Relaxed structures from a DFT study of these cases:
- an O vacancy near the interface of amorphous SiO2 on amorphous InGaZnO4
- an O vacancy with added 2 H near the interface of amorphous SiO2 on amorphous InGaZnO4

They can include metastable forms and reference structures, such as a clean host or a free molecule. Learned potentials proposed many of the starting structures, and made any amorphous part.

A periodic cell (Ga20H2In20O149Si35Zn20, charge +4), relaxed in HSE06:
246
Lattice="11 0 0 0 11 0 0 0 26.3236" pbc="T T T"
Si 9.323 10.057 0.089
O 4.722 10.31 0.133
O 7.634 9.971 0.251
O 9.828 0.516 0.372
O 6.756 1.907 0.406
Zn 8.912 2.107 0.353
Zn 0.477 5.848 0.498
O 1.616 7.494 0.511
O 4.696 3.734 0.588
Ga 6.276 0.169 0.705
O 2.18 2.486 0.727
O 2.079 10.389 0.798
In 5.431 5.797 0.89
O 9.574 6.042 0.998
O 6.684 7.451 1.107
O 10.042 9.051 1.17
In 8.643 7.614 1.834
Ga 0.973 8.782 1.838
Zn 3.066 3.865 1.929
O 9.204 3.187 1.968
In 1.891 0.988 2.146
O 1.14 4.757 2.124
O 6.05 10.908 2.505
Zn 4.59 9.484 2.637
Ga 10.783 3.621 2.733
O 4.362 5.458 2.688
O 2.747 8.528 2.838
Zn 7.952 2.411 3.095
O 0.055 7.53 3.08
O 0.757 10.312 3.127
O 3.486 0.027 3.355
O 0.565 2.082 3.368
O 3.278 2.65 3.506
O 6.186 2.921 3.469
O 8.202 8.598 3.632
Zn 0.914 5.936 3.746
Zn 3.713 7.071 3.734
Ga 5.556 4.597 3.836
Zn 7.435 10.349 3.798
O 7.029 5.702 3.895
In 5.035 1.287 4.003
O 8.569 0.931 4.189
O 5.166 8.347 4.237
Ga 2.248 9.881 4.151
O 10.398 4.514 4.386
In 10.652 0.661 4.595
In 9.998 8.172 4.731
Zn 6.87 7.505 4.803
O 2.422 6.211 4.95
Ga 2.581 2.233 5.165
In 8.503 5.016 5.162
O 6.237 0.029 5.283
O 1.732 0.625 5.465
O 4.818 4.71 5.538
O 10.546 9.878 5.642
O 2.662 9.083 5.72
O 8.637 6.993 5.834
Zn 5.078 9.441 5.939
O 4.283 1.964 5.983
O 7.426 3.43 6.12
Zn 10.856 3.565 6.153
O 0.202 7.112 6.179
In 7.808 1.257 6.287
O 1.835 3.584 6.263
Ga 3.118 5.01 6.251
O 10.001 1.797 6.374
Ga 1.931 7.587 6.506
Ga 5.59 3.577 6.83
O 6.203 8.022 6.887
O 9.549 4.788 7.127
In 2.051 10.522 7.293
O 3.167 6.474 7.425
Zn 9.992 10.226 7.395
O 8.132 10.407 7.433
Ga 10.024 6.603 7.496
O 4.283 10.23 7.578
Ga 4.512 1.046 7.718
O 6.142 1.912 7.726
O 3.875 3.955 7.892
Zn 5.214 6.694 7.912
Ga 7.467 8.777 7.991
Ga 8.113 4.087 8.142
O 6.339 4.857 8.114
O 1.592 8.637 8.164
O 2.735 1.31 8.304
O 0.306 0.036 8.448
Zn 10.312 1.732 8.42
Ga 2.313 3.085 8.451
O 8.758 7.515 8.585
O 8.439 2.315 8.667
O 0.508 3.255 8.839
O 0.397 6.185 8.822
In 2.31 7.076 9.428
O 4.432 7.726 9.445
Ga 6.828 1.608 9.526
O 5.035 0.818 9.707
Zn 4.753 4.281 9.714
Ga 10.786 4.716 9.721
O 6.894 9.168 9.719
O 8.917 4.921 9.753
In 4.794 9.73 9.774
Zn 0.806 9.689 9.952
Ga 8.207 6.614 10.219
O 3.064 3.135 10.273
H 6.989 4.095 10.367
O 6.431 3.311 10.503
O 2.725 10.148 10.494
O 3.584 5.698 10.615
In 2.99 1.159 10.759
O 6.537 6.169 10.768
O 10.238 10.5 10.855
O 7.485 0.729 11.023
O 1.389 8.076 11.118
In 8.324 9.769 11.126
Ga 4.944 6.935 11.16
O 0.59 4.963 11.393
O 9.117 7.52 11.538
Zn 2.481 4.39 11.612
O 9.572 2.544 11.686
O 4.789 8.697 11.946
Ga 10.514 0.955 11.961
O 1.276 1.548 12.122
In 7.58 2.383 12.277
In 0.175 6.95 12.373
O 3.812 0.402 12.524
In 2.731 9.208 12.592
Zn 10.668 3.796 12.695
O 5.622 2.515 13.029
O 4.567 6.284 13.12
O 7.587 9.396 13.064
Si 4.842 1.137 13.507
O 2.919 4.419 13.523
O 2.079 7.073 13.499
Zn 8.519 7.745 13.49
O 9.868 10.994 13.485
O 10.169 5.487 13.597
H 5.31 6.733 13.649
Ga 5.723 9.18 13.55
O 10.413 8.36 13.765
O 5.969 0.062 13.892
O 1.326 10.241 13.867
Si 3.146 5.99 13.952
In 1.735 1.424 14.215
O 8.221 1.994 14.246
O 10.884 2.615 14.223
Si 10.781 9.848 14.235
Zn 7.92 0.031 14.266
O 6.334 7.512 14.317
O 4.03 9.22 14.503
O 3.882 1.819 14.642
In 4.78 3.732 14.622
O 6.336 4.946 14.976
Si 9.52 2.515 15.107
Si 9.713 5.446 15.152
O 8.466 6.53 15.186
Si 6.821 6.396 15.416
O 3.554 5.813 15.534
O 9.133 4.013 15.576
O 10.323 10.006 15.791
O 10.91 5.838 16.129
Si 4.038 9.561 16.112
O 1.63 1.699 16.188
O 9.744 1.533 16.356
O 5.391 10.399 16.377
O 7.878 10.811 16.44
O 2.763 10.384 16.616
O 4.313 3.74 16.833
Si 9.502 10.997 16.772
O 6.505 6.869 16.912
O 4.227 8.23 16.982
Si 3.49 5.181 17.059
O 6.125 1.768 17.214
Si 6.466 0.171 17.259
Si 2.318 0.804 17.306
O 1.977 4.939 17.489
Si 0.463 5.544 17.619
Si 5.261 7.342 17.845
Si 4.835 2.522 17.881
O 3.638 1.478 17.991
O 4.355 6.013 18.119
O 0.516 6.988 18.321
O 9.835 10.693 18.294
O 10.53 4.51 18.421
O 1.295 0.556 18.517
O 6.525 10.64 18.768
O 5.886 8.1 19.126
Si 10.849 0.595 19.214
O 10.115 2.028 19.247
O 5.272 3.199 19.26
O 2.576 8.086 19.568
Si 10.338 3.546 19.715
Si 1.137 7.368 19.754
Si 5.916 9.582 19.847
O 4.367 9.896 20.183
O 3.13 4.005 20.459
O 0.175 8.382 20.548
O 0.67 3.511 20.608
Si 4.717 3.869 20.63
O 9.105 4.069 20.635
O 1.356 6.012 20.582
O 0.036 10.996 20.683
O 5.288 5.37 20.823
Si 3.33 8.827 20.801
Si 1.767 4.553 21.102
O 6.713 9.704 21.229
Si 0.605 9.684 21.424
O 2.212 9.637 21.638
O 4.068 7.668 21.676
O 5.067 2.971 21.917
Si 5.007 6.404 22.038
Si 8.85 3.942 22.228
O 6.454 6.954 22.441
O 7.61 2.971 22.526
O 1.889 4.662 22.703
Si 6.813 10.336 22.741
O 6.131 0.799 22.826
O 8.901 7.988 22.796
Si 6.166 2.394 22.95
O 10.228 3.459 22.921
O 8.526 5.377 22.945
O 10.933 9.649 22.873
O 8.408 10.552 23.002
Si 7.858 6.837 23.178
O 4.34 5.538 23.261
Si 9.45 9.393 23.404
Si 2.917 5.036 23.876
O 6.161 9.393 23.861
O 5.799 2.85 24.48
Si 10.603 3.49 24.493
O 2.387 6.323 24.724
O 0.742 2.391 24.823
O 2.995 3.687 24.797
O 7.611 6.88 24.796
O 9.579 9.32 25.005
O 2.97 0.904 25.135
O 10.901 4.967 25.131
O 2.874 9.074 25.058
O 9.139 3.22 25.19
Si 2.251 2.364 25.416
In 8.73 5.276 25.63
In 6.259 8.413 25.595
Si 2.801 7.562 25.68
Si 3.148 10.457 25.887
Si 5.974 3.209 26.045
O 4.356 7.267 26.151
O 6.892 4.548 26.28

A periodic cell (Ga20H2In20O149Si35Zn20, charge +4), relaxed in HSE06:
246
Lattice="11 0 0 0 11 0 0 0 26.3236" pbc="T T T"
Si 9.319 10.06 0.119
O 4.736 10.286 0.096
O 7.63 9.951 0.252
O 6.738 1.89 0.387
Zn 8.893 2.121 0.424
O 9.798 0.517 0.455
Zn 0.452 5.82 0.538
O 1.593 7.476 0.513
O 4.676 3.733 0.559
Ga 6.273 0.156 0.705
O 2.178 2.478 0.729
O 2.099 10.387 0.811
In 5.408 5.781 0.875
O 9.545 6.033 0.998
O 6.631 7.456 1.124
O 10.023 9.028 1.19
In 8.596 7.599 1.818
Ga 0.962 8.748 1.85
Zn 3.06 3.846 1.936
O 9.167 3.19 2.047
In 1.899 0.98 2.161
O 1.111 4.728 2.164
O 6.042 10.855 2.498
Zn 4.599 9.436 2.649
O 4.36 5.423 2.687
Ga 10.76 3.595 2.797
O 2.758 8.484 2.838
O 0.078 7.49 3.094
O 0.762 10.272 3.129
Zn 7.913 2.405 3.184
O 6.095 2.876 3.295
O 0.546 2.043 3.388
O 3.489 10.984 3.367
O 3.22 2.599 3.495
O 8.193 8.543 3.648
Zn 3.718 7.023 3.731
Ga 5.574 4.546 3.817
Zn 0.913 5.895 3.794
Zn 7.433 10.306 3.788
O 7.037 5.659 3.928
In 5.029 1.254 3.998
Ga 2.254 9.833 4.144
O 8.568 0.875 4.182
O 5.165 8.298 4.254
O 10.399 4.473 4.474
In 10.639 0.606 4.587
In 9.998 8.114 4.725
Zn 6.871 7.453 4.804
O 2.444 6.164 4.974
Ga 2.551 2.181 5.162
In 8.471 4.938 5.246
O 6.237 10.985 5.278
O 1.698 0.58 5.477
O 4.826 4.652 5.522
O 10.513 9.826 5.64
O 2.668 9.048 5.721
O 7.33 3.268 5.816
O 8.67 6.933 5.87
Zn 5.09 9.412 5.931
O 4.246 1.881 5.951
Zn 10.821 3.515 6.232
O 0.229 7.056 6.168
In 7.806 1.22 6.276
O 1.845 3.536 6.323
Ga 3.152 4.958 6.261
O 9.992 1.731 6.402
Ga 1.955 7.541 6.503
Ga 5.697 3.579 6.801
O 6.228 8.007 6.9
O 9.461 4.717 7.24
In 2.063 10.486 7.289
O 3.206 6.432 7.436
Zn 9.995 10.224 7.386
Ga 10.019 6.539 7.451
O 8.13 10.409 7.484
O 4.308 10.199 7.584
Ga 4.524 1.029 7.676
O 6.151 1.917 7.706
O 3.945 3.901 7.897
Zn 5.234 6.653 7.883
O 6.457 4.907 8.002
Ga 7.481 8.771 8
O 1.635 8.599 8.164
O 2.747 1.275 8.301
Ga 2.321 3.055 8.382
Zn 10.298 1.698 8.451
Ga 8.102 4.127 8.512
O 0.319 10.998 8.456
O 8.82 7.53 8.573
O 8.448 2.321 8.708
O 0.518 3.226 8.838
O 0.434 6.155 8.791
In 2.339 7.043 9.42
Ga 6.779 1.67 9.544
O 4.493 7.686 9.467
O 5.033 0.795 9.684
Ga 10.88 4.705 9.739
Zn 4.758 4.073 9.75
O 6.937 9.079 9.766
In 4.823 9.712 9.752
O 9.021 5.006 9.924
Zn 0.815 9.671 9.955
Ga 8.397 6.742 10.226
O 3.028 3.113 10.251
O 6.507 3.398 10.388
O 2.747 10.119 10.498
O 3.657 5.64 10.617
In 2.989 1.137 10.722
H 6.648 5.239 10.822
O 6.651 6.219 10.863
O 10.262 10.535 10.863
O 7.467 0.771 11.033
O 1.424 8.059 11.106
In 8.331 9.857 11.138
Ga 4.891 6.938 11.196
O 0.66 4.989 11.409
O 9.624 2.587 11.639
Zn 2.523 4.358 11.628
O 9.184 7.622 11.583
Ga 10.54 0.997 11.961
O 4.827 8.697 11.951
O 1.31 1.564 12.122
In 7.583 2.542 12.137
In 0.236 6.978 12.41
O 3.854 0.415 12.485
In 2.766 9.259 12.596
Zn 10.684 3.837 12.68
O 5.633 2.561 12.995
O 4.616 6.29 13.113
O 7.608 9.438 13.078
O 9.898 0.035 13.489
Si 4.867 1.174 13.466
O 2.958 4.433 13.532
O 2.136 7.098 13.501
Zn 8.582 7.835 13.543
O 10.184 5.531 13.59
Ga 5.749 9.221 13.565
H 5.351 6.772 13.651
O 10.474 8.398 13.796
O 5.98 0.101 13.892
O 1.361 10.285 13.87
Si 3.188 6.001 13.955
O 8.242 2.087 14.138
Zn 7.929 0.138 14.207
In 1.755 1.473 14.214
O 10.906 2.669 14.208
Si 10.817 9.899 14.248
O 6.334 7.538 14.316
O 4.044 9.25 14.497
O 3.9 1.838 14.61
In 4.824 3.736 14.635
O 6.367 4.975 14.962
Si 9.518 2.567 15.056
Si 9.726 5.486 15.147
O 8.483 6.58 15.184
Si 6.837 6.427 15.414
O 3.594 5.838 15.533
O 9.135 4.056 15.555
O 10.354 10.057 15.798
O 10.923 5.864 16.127
Si 4.043 9.587 16.111
O 1.645 1.734 16.186
O 9.719 1.578 16.304
O 5.4 10.419 16.371
O 7.882 10.845 16.419
O 2.769 10.411 16.616
Si 9.501 0.047 16.753
O 4.331 3.759 16.829
O 6.513 6.894 16.909
O 4.231 8.252 16.976
Si 3.508 5.2 17.055
Si 6.477 0.191 17.25
O 6.132 1.789 17.206
Si 2.324 0.833 17.305
O 1.991 4.958 17.47
Si 0.479 5.569 17.617
Si 5.267 7.366 17.842
Si 4.847 2.54 17.883
O 3.645 1.501 17.992
O 4.367 6.033 18.117
O 0.547 7.016 18.308
O 9.826 10.751 18.277
O 10.543 4.545 18.429
O 1.292 0.594 18.51
O 6.533 10.66 18.76
O 5.894 8.123 19.12
Si 10.846 0.632 19.21
O 10.11 2.066 19.249
O 5.286 3.223 19.257
O 2.599 8.102 19.575
Si 10.342 3.581 19.725
Si 1.157 7.389 19.75
Si 5.93 9.603 19.846
O 4.382 9.917 20.193
O 3.135 4.016 20.441
O 0.188 8.4 20.538
O 0.676 3.525 20.611
Si 4.721 3.886 20.629
O 1.365 6.024 20.566
O 0.036 0.014 20.67
O 9.12 4.111 20.656
O 5.283 5.388 20.83
Si 3.344 8.848 20.811
Si 1.777 4.568 21.094
O 6.736 9.717 21.222
Si 0.609 9.704 21.416
O 2.217 9.662 21.632
O 4.079 7.689 21.691
O 5.066 2.977 21.907
Si 5.01 6.417 22.053
Si 8.854 3.96 22.247
O 6.464 6.954 22.45
O 7.606 2.991 22.517
O 1.897 4.674 22.691
Si 6.822 10.343 22.74
O 6.138 0.806 22.815
O 8.909 7.999 22.836
Si 6.166 2.401 22.942
O 10.22 3.456 22.946
O 10.936 9.665 22.862
O 8.532 5.386 22.993
O 8.414 10.564 23.012
Si 7.858 6.853 23.21
O 4.339 5.548 23.271
Si 9.463 9.414 23.422
O 6.168 9.391 23.849
Si 2.912 5.036 23.877
O 5.793 2.857 24.467
Si 10.595 3.464 24.52
O 2.367 6.319 24.718
O 0.738 2.366 24.83
O 2.98 3.681 24.787
O 7.595 6.895 24.824
O 9.618 9.37 25.021
O 2.975 0.898 25.136
O 2.85 9.067 25.06
O 9.137 3.19 25.223
O 10.898 4.941 25.159
Si 2.249 2.354 25.419
In 8.721 5.261 25.621
In 6.216 8.426 25.602
Si 2.775 7.554 25.68
Si 3.148 10.449 25.885
Si 5.964 3.199 26.038
O 4.33 7.258 26.147
O 6.885 4.537 26.28

A periodic cell (Ga20H2In20O149Si35Zn20, charge +2), relaxed in HSE06:
246
Lattice="11 0 0 0 11 0 0 0 26.3236" pbc="T T T"
O 4.764 10.292 0.043
Si 9.316 10.07 0.112
O 7.628 9.955 0.245
O 9.782 0.536 0.42
O 6.733 1.888 0.371
Zn 8.867 2.139 0.511
O 4.674 3.733 0.546
O 1.582 7.482 0.522
Zn 0.449 5.811 0.585
Ga 6.273 0.159 0.721
O 2.177 2.493 0.742
O 2.136 10.426 0.826
In 5.406 5.774 0.882
O 9.54 6.04 0.996
O 6.644 7.438 1.109
O 10.027 9.038 1.172
In 8.611 7.608 1.831
Ga 0.942 8.734 1.893
Zn 3.018 3.867 1.97
O 9.111 3.206 2.119
In 1.891 0.996 2.197
O 1.073 4.732 2.2
O 6.021 10.832 2.497
O 4.325 5.41 2.668
Zn 4.588 9.422 2.703
O 2.73 8.477 2.848
Ga 10.722 3.599 2.851
O 0.021 7.488 3.097
O 0.741 10.265 3.134
O 6.031 2.85 3.244
Zn 7.88 2.46 3.332
O 0.49 2.024 3.383
O 3.483 10.963 3.383
O 3.154 2.564 3.476
O 8.177 8.59 3.604
Zn 3.681 7.005 3.737
Ga 5.555 4.527 3.793
Zn 7.42 10.337 3.817
O 7.02 5.624 3.87
Zn 0.833 5.902 3.878
In 5.009 1.238 4.027
O 8.548 0.885 4.232
Ga 2.225 9.845 4.163
O 5.143 8.261 4.264
O 10.372 4.505 4.5
In 10.616 0.626 4.671
Zn 6.862 7.441 4.745
In 9.957 8.15 4.746
O 2.431 6.147 4.969
Ga 2.509 2.19 5.168
In 8.437 4.972 5.292
O 6.209 10.967 5.287
O 1.686 0.565 5.463
O 4.793 4.619 5.482
O 7.304 3.254 5.722
O 2.624 9.033 5.72
O 10.45 9.845 5.701
O 8.565 6.972 5.767
O 4.197 1.865 5.932
Zn 5.088 9.399 5.952
O 0.208 7.003 6.117
In 7.849 1.247 6.349
O 1.828 3.557 6.298
Zn 10.809 3.631 6.33
Ga 3.149 4.957 6.277
O 10.022 1.848 6.361
Ga 1.928 7.521 6.498
Ga 5.688 3.59 6.771
O 6.222 8.035 6.939
O 9.399 4.832 7.289
In 2.009 10.476 7.295
O 3.207 6.447 7.42
Ga 10.072 6.621 7.535
Zn 9.984 9.841 7.56
O 4.247 10.187 7.568
O 8.111 10.551 7.581
Ga 4.493 1.014 7.658
O 6.098 1.936 7.659
O 3.921 3.909 7.878
O 6.433 4.951 7.912
Zn 5.228 6.693 7.941
Ga 7.53 8.825 7.943
O 1.585 8.569 8.149
O 9.232 8.105 8.247
O 2.723 1.271 8.287
Zn 10.28 1.635 8.367
Ga 2.32 3.054 8.407
O 0.274 10.956 8.443
O 8.427 2.324 8.581
Ga 8.007 4.15 8.595
O 0.5 3.215 8.784
O 0.476 6.099 8.773
In 2.325 7.026 9.429
Ga 6.777 1.653 9.476
O 4.416 7.682 9.511
O 5.04 0.755 9.649
Zn 4.792 4.127 9.728
Ga 10.872 4.673 9.738
O 6.903 9.022 9.712
In 4.764 9.686 9.749
O 9.029 4.965 9.932
Zn 0.797 9.632 9.961
O 3.053 3.095 10.245
O 6.555 3.408 10.196
H 6.796 7.483 10.336
O 2.706 10.119 10.506
O 3.646 5.605 10.573
In 2.991 1.126 10.726
O 6.585 6.603 10.763
O 10.248 10.469 10.887
O 7.494 0.851 10.99
In 8.278 9.915 10.982
O 1.395 8.025 11.114
Ga 4.795 6.904 11.347
O 0.678 4.945 11.391
Ga 8.179 5.801 11.352
O 9.691 2.555 11.598
Zn 2.552 4.352 11.629
O 9.17 7.221 11.824
O 4.775 8.751 11.947
Ga 10.551 0.957 11.957
O 1.317 1.541 12.112
In 7.631 2.687 12.069
H 7.783 4.69 12.447
O 3.847 0.448 12.5
In 0.227 6.925 12.456
In 2.746 9.209 12.622
Zn 10.783 3.756 12.686
O 5.671 2.559 12.925
O 7.61 9.505 12.89
O 4.607 6.296 13.101
O 9.935 0.035 13.513
Si 4.905 1.189 13.45
O 2.925 4.449 13.538
O 2.131 7.133 13.523
Ga 5.755 9.17 13.542
Zn 8.562 7.933 13.599
O 10.333 5.408 13.67
O 10.482 8.408 13.809
O 5.976 0.079 13.9
Si 3.239 6.044 13.915
O 1.387 10.283 13.893
Zn 7.932 0.164 14.01
O 8.275 2.083 14.092
In 1.824 1.464 14.194
O 10.943 2.591 14.215
Si 10.843 9.894 14.268
O 6.62 7.728 14.375
In 4.854 3.829 14.506
O 4.061 9.231 14.517
O 3.961 1.898 14.591
O 6.391 5.025 14.947
Si 9.542 2.513 15.043
Si 9.776 5.413 15.184
O 8.558 6.502 15.241
Si 6.893 6.472 15.376
O 3.583 5.845 15.525
O 9.184 3.984 15.599
O 10.384 10.027 15.822
Si 4.06 9.58 16.116
O 1.689 1.728 16.17
O 10.968 5.808 16.171
O 9.723 1.533 16.303
O 5.389 10.441 16.397
O 7.892 10.796 16.456
O 2.779 10.397 16.632
Si 9.501 0.007 16.751
O 4.376 3.758 16.795
O 6.532 6.902 16.888
Si 3.545 5.189 17.025
O 4.244 8.259 17.005
O 6.18 1.785 17.224
Si 6.499 0.182 17.254
Si 2.356 0.834 17.295
O 2.045 4.928 17.516
Si 0.532 5.529 17.643
Si 4.878 2.549 17.843
Si 5.295 7.353 17.823
O 3.68 1.504 17.979
O 4.398 6.02 18.103
O 0.577 6.985 18.329
O 9.858 10.729 18.282
O 1.322 0.62 18.511
O 10.594 4.52 18.477
O 6.537 10.654 18.774
O 5.91 8.101 19.124
Si 10.873 0.617 19.199
O 5.294 3.229 19.237
O 10.123 2.043 19.279
O 2.618 8.076 19.597
Si 10.365 3.553 19.756
Si 1.178 7.361 19.765
Si 5.942 9.582 19.837
O 4.397 9.896 20.208
O 3.14 3.984 20.461
Si 4.73 3.868 20.612
O 1.379 5.999 20.589
O 0.209 8.373 20.555
O 0.684 3.492 20.666
O 9.138 4.09 20.682
O 0.072 10.991 20.66
O 5.277 5.374 20.836
Si 3.363 8.828 20.825
Si 1.79 4.543 21.116
O 6.749 9.694 21.218
Si 0.629 9.686 21.418
O 2.235 9.642 21.648
O 4.092 7.675 21.716
O 5.09 2.956 21.887
Si 5.021 6.398 22.062
Si 8.866 3.947 22.272
O 6.483 6.929 22.44
O 7.617 2.979 22.539
O 1.912 4.672 22.71
Si 6.834 10.325 22.729
O 6.148 0.788 22.812
O 8.923 7.99 22.83
Si 6.171 2.385 22.941
O 10.947 9.658 22.861
O 10.22 3.44 22.987
O 8.546 5.379 23.006
O 8.428 10.558 22.988
Si 7.869 6.848 23.216
O 4.355 5.539 23.289
Si 9.47 9.409 23.416
O 6.197 9.362 23.835
Si 2.92 5.047 23.897
O 5.781 2.844 24.457
Si 10.6 3.457 24.562
O 2.375 6.343 24.714
O 0.75 2.361 24.843
O 2.981 3.696 24.807
O 7.604 6.899 24.824
O 9.614 9.375 25.012
O 2.993 0.918 25.135
O 2.841 9.082 25.076
O 10.912 4.938 25.181
O 9.151 3.185 25.28
Si 2.259 2.365 25.441
In 8.721 5.261 25.633
In 6.214 8.438 25.616
Si 2.768 7.569 25.698
Si 3.164 10.469 25.893
Si 5.958 3.195 26.03
O 4.323 7.267 26.161
O 6.878 4.537 26.252

A periodic cell (Ga20H2In20O149Si35Zn20, charge +2), relaxed in HSE06:
246
Lattice="11 0 0 0 11 0 0 0 26.3236" pbc="T T T"
Si 9.267 10.111 0.095
O 7.573 9.982 0.201
O 6.655 1.91 0.347
O 4.582 10.332 0.337
O 9.695 0.573 0.462
Zn 8.778 2.178 0.634
O 4.611 3.793 0.559
Zn 0.466 5.806 0.592
O 1.56 7.487 0.554
Ga 6.229 0.188 0.727
O 2.101 2.539 0.763
O 1.911 10.448 0.834
In 5.408 5.808 0.924
O 9.575 6.008 1.094
O 6.774 7.386 1.129
O 9.981 9.065 1.149
Ga 0.86 8.843 1.875
Zn 2.986 3.921 1.979
In 8.725 7.589 2.002
In 1.775 1.074 2.217
O 9.048 3.2 2.245
O 1.04 4.79 2.258
Zn 4.475 9.559 2.483
O 6.055 10.929 2.514
O 4.328 5.487 2.69
O 2.54 8.557 2.84
Ga 10.641 3.704 2.938
O 6.027 2.956 3.221
O 10.826 7.595 3.162
O 0.648 10.382 3.182
O 3.418 0.04 3.293
O 0.489 2.16 3.506
O 3.171 2.629 3.459
Zn 7.875 2.575 3.615
Zn 3.572 7.097 3.642
Ga 5.546 4.603 3.821
O 8.135 8.583 3.768
In 4.99 1.307 3.945
Zn 0.722 6.01 3.895
Zn 7.361 10.371 3.874
O 5.007 8.395 4.028
O 7.005 5.737 4.068
Ga 2.183 9.936 4.159
O 8.544 0.857 4.33
O 10.23 4.676 4.537
In 10.618 0.665 4.727
Zn 6.635 7.553 4.676
O 2.374 6.236 4.925
In 9.919 8.257 4.931
Ga 2.516 2.272 5.139
O 6.082 0.014 5.271
O 1.762 0.621 5.447
O 4.75 4.669 5.479
O 7.305 3.211 5.643
In 8.261 5.143 5.619
O 2.682 9.093 5.698
Zn 4.943 9.444 5.826
O 10.697 9.881 5.835
O 4.242 1.981 5.919
Zn 10.795 3.712 6.241
Ga 3.092 5.014 6.212
O 0.213 7.063 6.198
O 1.823 3.615 6.255
O 8.579 7.228 6.251
In 7.864 1.239 6.42
O 10.059 1.907 6.372
Ga 1.94 7.597 6.487
Ga 5.623 3.526 6.712
O 6.087 7.982 6.657
O 9.476 4.852 7.314
O 8.161 10.334 7.278
In 2.01 10.532 7.269
O 3.174 6.468 7.377
Ga 4.547 0.989 7.576
O 6.591 4.985 7.603
Ga 7.634 8.566 7.573
O 4.272 10.18 7.566
O 6.112 1.91 7.69
Ga 10.138 6.66 7.673
Zn 10.032 9.928 7.679
Zn 5.212 6.66 7.804
O 3.945 3.967 7.894
O 1.658 8.626 8.187
O 2.834 1.276 8.288
Zn 10.347 1.728 8.353
Ga 2.39 3.046 8.441
O 0.361 0.06 8.475
O 8.43 2.24 8.535
O 9.369 8.172 8.537
Ga 7.949 4.09 8.621
O 0.587 3.232 8.773
O 0.529 6.09 8.85
In 2.378 6.999 9.419
O 6.919 8.752 9.372
O 4.462 7.563 9.454
Ga 6.811 1.625 9.598
In 4.892 9.567 9.621
Ga 10.868 4.618 9.745
O 5.158 0.643 9.766
Zn 4.757 4.121 9.752
O 9.044 4.996 9.832
Zn 0.959 9.641 9.947
O 6.551 3.489 9.951
H 6.728 7.197 10.173
O 3.114 3.048 10.28
In 8.63 8.929 10.568
O 2.884 10.061 10.621
O 3.618 5.573 10.659
O 10.217 10.24 10.685
In 3.154 1.072 10.787
O 6.578 6.431 10.786
O 1.448 7.988 11.118
O 7.639 1.102 11.152
O 9.85 2.577 11.326
O 0.702 4.92 11.394
Ga 8.171 5.527 11.444
Ga 4.837 6.766 11.399
Ga 10.464 0.859 11.592
Zn 2.545 4.267 11.665
O 9.174 7.105 11.661
O 1.251 1.333 11.853
In 7.743 3.044 12.04
O 4.756 8.557 11.964
In 0.269 6.84 12.391
O 7.56 9.297 12.42
Zn 10.762 3.69 12.613
In 2.75 9.057 12.629
O 5.658 2.704 12.725
Zn 7.918 0.23 12.912
O 3.648 0.93 12.87
O 9.934 -0.001 13.232
O 4.698 6.033 13.217
Zn 8.566 7.96 13.424
Ga 5.836 9.166 13.394
O 6.036 0.05 13.509
Si 5.087 1.358 13.534
O 2.197 7.059 13.509
O 2.854 4.365 13.587
O 10.329 5.402 13.639
O 10.441 8.36 13.645
O 1.351 10.173 13.802
In 1.746 1.33 13.906
O 8.261 2.035 13.91
Si 3.233 5.932 13.962
O 10.917 2.556 14.142
Si 10.766 9.875 14.076
In 4.969 3.945 14.379
O 6.793 7.744 14.364
O 4.181 9.236 14.453
Si 9.482 2.421 14.897
O 4.804 2.013 14.97
O 6.669 5.067 15.109
Si 9.858 5.344 15.172
H 7.437 4.465 15.3
O 9.062 3.945 15.432
O 8.745 6.521 15.44
Si 7.124 6.651 15.501
O 3.628 5.815 15.557
O 10.268 10.009 15.607
O 2.046 1.854 15.798
Si 4.162 9.665 16.039
O 0.106 5.518 16.139
O 9.677 1.493 16.191
O 5.466 10.558 16.314
O 2.843 10.466 16.486
O 7.918 10.689 16.707
Si 9.501 10.958 16.668
O 4.562 3.864 16.861
O 6.589 7.02 16.945
Si 2.505 0.971 17.041
O 4.321 8.371 16.984
Si 3.628 5.191 17.079
Si 6.523 0.213 17.324
O 6.356 1.835 17.358
O 2.147 4.88 17.598
Si 0.604 5.399 17.662
O 3.791 1.551 17.846
Si 5 2.593 17.835
Si 5.306 7.453 17.857
O 4.426 6.121 18.118
O 10.104 10.662 18.122
O 1.368 0.926 18.175
O 0.535 6.89 18.277
O 10.66 4.401 18.495
O 6.343 10.698 18.847
Si 0.042 0.631 19.013
O 5.885 8.141 19.194
O 10.151 1.952 19.274
O 5.278 3.223 19.291
O 2.527 7.979 19.618
Si 1.059 7.308 19.741
Si 10.399 3.448 19.784
Si 5.812 9.62 19.914
O 4.248 9.834 20.263
O 0.425 10.965 20.416
O 3.135 4.141 20.473
O 0.092 8.363 20.483
Si 4.71 3.882 20.642
O 1.176 5.96 20.606
O 0.707 3.415 20.723
O 9.14 3.97 20.665
O 5.378 5.333 20.908
Si 3.275 8.703 20.864
Si 1.742 4.558 21.146
Si 0.598 9.662 21.33
O 6.588 9.738 21.313
O 4.053 7.566 21.713
O 2.143 9.42 21.757
O 4.972 2.94 21.92
Si 5.037 6.356 22.113
Si 8.813 3.92 22.25
O 7.522 3.008 22.537
O 6.445 6.984 22.539
O 1.885 4.725 22.736
O 10.78 9.846 22.687
O 8.889 8.047 22.826
Si 6.687 10.356 22.826
O 6.02 0.823 22.918
O 8.543 5.41 22.853
Si 6.078 2.422 22.975
O 10.128 3.407 23.034
O 8.277 10.596 23.062
Si 7.895 6.845 23.193
O 4.36 5.496 23.332
Si 9.394 9.491 23.387
Si 2.91 5.039 23.927
O 6.052 9.412 23.958
O 5.708 2.934 24.473
Si 10.531 3.45 24.602
O 2.929 3.672 24.81
O 2.412 6.332 24.781
O 7.69 6.867 24.815
O 0.687 2.354 24.864
O 9.63 9.466 24.98
O 2.815 9.093 25.145
O 2.931 0.914 25.204
O 10.874 4.94 25.195
O 9.106 3.199 25.371
Si 2.191 2.369 25.466
In 6.328 8.364 25.644
In 8.71 5.266 25.751
Si 2.771 7.576 25.758
Si 5.893 3.236 26.05
Si 3.045 10.477 25.986
O 4.339 7.32 26.239
O 6.841 4.556 26.294
